Relaxed point defects in Cs2Ag2TiTe4 (C222)

Each is one defect in a periodic cell, named by the atoms that it adds and removes. Nearby atoms may have rearranged, and its site needn't be the most stable one. Unless it was free, the lattice is the bulk crystal's, which may come from another functional.

One Ag vacancy (Ag15Cs16Te32Ti8), relaxed in r2SCAN+rVV10:
71
Lattice="-13.0029 0 0 6.5015 0 12.9654 13.0029 15.0166 0" pbc="T T T"
Ti -9.729 0 0
Ag -6.501 0 0
Ti -3.274 0 0
Ag -3.252 7.508 0
Ti 0 7.508 0
Ag 3.252 7.508 0
Ti 6.501 7.508 0
Te -1.685 1.461 1.447
Te 1.685 13.556 1.447
Te -8.219 1.579 1.514
Te -1.507 5.935 1.49
Te 4.993 5.939 1.497
Te 1.507 9.082 1.49
Te 8.009 9.077 1.497
Te 8.219 13.438 1.514
Cs -4.846 3.726 1.714
Cs 1.602 3.684 1.701
Cs -1.602 11.332 1.701
Cs 4.846 11.291 1.714
Ag -3.262 0.038 3.224
Ag 0 7.508 3.234
Ag 6.501 7.508 3.247
Ag 3.262 14.978 3.224
Cs -1.618 3.725 4.71
Cs 1.618 11.291 4.71
Cs 4.875 3.758 4.755
Cs 8.128 11.259 4.755
Te -4.769 1.579 5
Te 1.756 1.552 4.98
Te -4.992 5.938 4.997
Te 1.509 5.936 4.977
Te -1.509 9.081 4.977
Te 4.992 9.078 4.997
Te 4.769 13.438 5
Te 11.247 13.464 4.98
Ag -6.501 0 6.492
Ti -3.251 0.011 6.483
Ag 0 0 6.473
Ti 0 7.508 6.473
Ag 3.251 7.498 6.483
Ti 6.501 7.508 6.492
Ag 9.752 7.518 6.483
Ti 3.251 15.005 6.483
Te -1.732 1.579 7.965
Te 4.745 1.552 7.985
Te -1.51 5.938 7.968
Te 4.993 5.936 7.988
Te 1.51 9.078 7.968
Te 8.01 9.081 7.988
Te 14.735 13.438 7.965
Te 8.258 13.464 7.985
Cs 1.626 3.758 8.21
Cs 11.377 11.259 8.21
Cs -4.883 3.725 8.255
Cs 4.883 11.291 8.255
Ag -3.239 0.038 9.742
Ag 0 7.508 9.718
Ag 6.501 7.508 9.732
Ag 16.242 14.978 9.742
Cs -1.656 3.726 11.252
Cs 4.9 3.684 11.264
Cs 8.103 11.332 11.264
Cs 14.659 11.291 11.252
Te -4.817 1.461 11.519
Te 1.717 1.579 11.451
Te 1.508 5.939 11.468
Te 8.008 5.935 11.475
Te 4.994 9.082 11.475
Te 11.495 9.077 11.468
Te 11.286 13.438 11.451
Te 4.817 13.556 11.519
